Relaxed structures from a DFT study of an adlayer of Me-amd on Al-terminated θ-CuAl2(001)

They can include metastable forms and reference structures, such as a clean host or a free molecule. Learned potentials proposed many of the starting structures, and made any amorphous part.

A slab (Al80Cu30), relaxed in rev-vdW-DF2 with the first 60 atoms held:
110
Lattice="13.5152 0 0 0 13.5152 0 0 0 27.5" pbc="T T F"
Al 2.275 0.068 6
Al 5.474 0.428 6
Al 13.447 2.275 6
Al 3.131 2.635 6
Al 7.681 2.771 6
Al 10.88 3.131 6
Al 5.338 4.978 6
Al 8.537 5.338 6
Al 13.087 5.474 6
Al 2.771 5.834 6
Al 10.744 7.681 6
Al 0.428 8.041 6
Al 4.978 8.177 6
Al 8.177 8.537 6
Al 2.635 10.384 6
Al 5.834 10.744 6
Al 10.384 10.88 6
Al 0.068 11.24 6
Al 8.041 13.087 6
Al 11.24 13.447 6
Cu 0 0 7.218
Cu 9.461 1.352 7.218
Cu 5.406 2.703 7.218
Cu 1.352 4.055 7.218
Cu 10.812 5.406 7.218
Cu 6.758 6.758 7.218
Cu 2.703 8.109 7.218
Cu 12.164 9.461 7.218
Cu 8.109 10.812 7.218
Cu 4.055 12.164 7.218
Al 3.987 0.924 8.435
Al 7.186 1.284 8.435
Al 11.736 1.419 8.435
Al 1.419 1.779 8.435
Al 9.393 3.627 8.435
Al 12.591 3.987 8.435
Al 3.627 4.122 8.435
Al 6.826 4.482 8.435
Al 1.284 6.33 8.435
Al 4.482 6.69 8.435
Al 9.033 6.826 8.435
Al 12.232 7.186 8.435
Al 6.69 9.033 8.435
Al 9.889 9.393 8.435
Al 0.924 9.529 8.435
Al 4.122 9.889 8.435
Al 12.096 11.736 8.435
Al 1.779 12.096 8.435
Al 6.33 12.232 8.435
Al 9.529 12.591 8.435
Cu 0 0 9.653
Cu 9.461 1.352 9.653
Cu 5.406 2.703 9.653
Cu 1.352 4.055 9.653
Cu 10.812 5.406 9.653
Cu 6.758 6.758 9.653
Cu 2.703 8.109 9.653
Cu 12.164 9.461 9.653
Cu 8.109 10.812 9.653
Cu 4.055 12.164 9.653
Al 2.282 0.086 10.808
Al 5.492 0.422 10.808
Al 13.43 2.281 10.809
Al 3.125 2.617 10.809
Al 7.689 2.789 10.808
Al 10.899 3.124 10.808
Al 5.322 4.985 10.81
Al 8.532 5.32 10.809
Al 13.095 5.492 10.808
Al 2.792 5.827 10.807
Al 10.727 7.688 10.809
Al 0.422 8.024 10.809
Al 4.986 8.195 10.808
Al 8.196 8.529 10.807
Al 2.617 10.391 10.809
Al 5.828 10.726 10.808
Al 10.392 10.898 10.808
Al 0.086 11.233 10.808
Al 8.023 13.094 10.808
Al 11.234 13.429 10.808
Cu 0.001 0 12.121
Cu 9.461 1.351 12.121
Cu 5.407 2.704 12.122
Cu 1.354 4.055 12.122
Cu 10.813 5.406 12.121
Cu 6.759 6.756 12.122
Cu 2.704 8.11 12.122
Cu 12.164 9.461 12.121
Cu 8.109 10.812 12.122
Cu 4.055 12.164 12.122
Al 3.946 0.936 13.081
Al 7.174 1.242 13.08
Al 11.747 1.461 13.08
Al 1.462 1.768 13.081
Al 9.354 3.636 13.081
Al 12.582 3.944 13.08
Al 3.639 4.167 13.08
Al 6.871 4.47 13.08
Al 1.244 6.341 13.08
Al 4.473 6.65 13.081
Al 9.046 6.867 13.081
Al 12.275 7.174 13.08
Al 6.65 9.042 13.081
Al 9.878 9.351 13.081
Al 0.936 9.57 13.081
Al 4.167 9.877 13.079
Al 12.054 11.748 13.08
Al 1.768 12.054 13.081
Al 6.342 12.274 13.08
Al 9.57 12.58 13.08
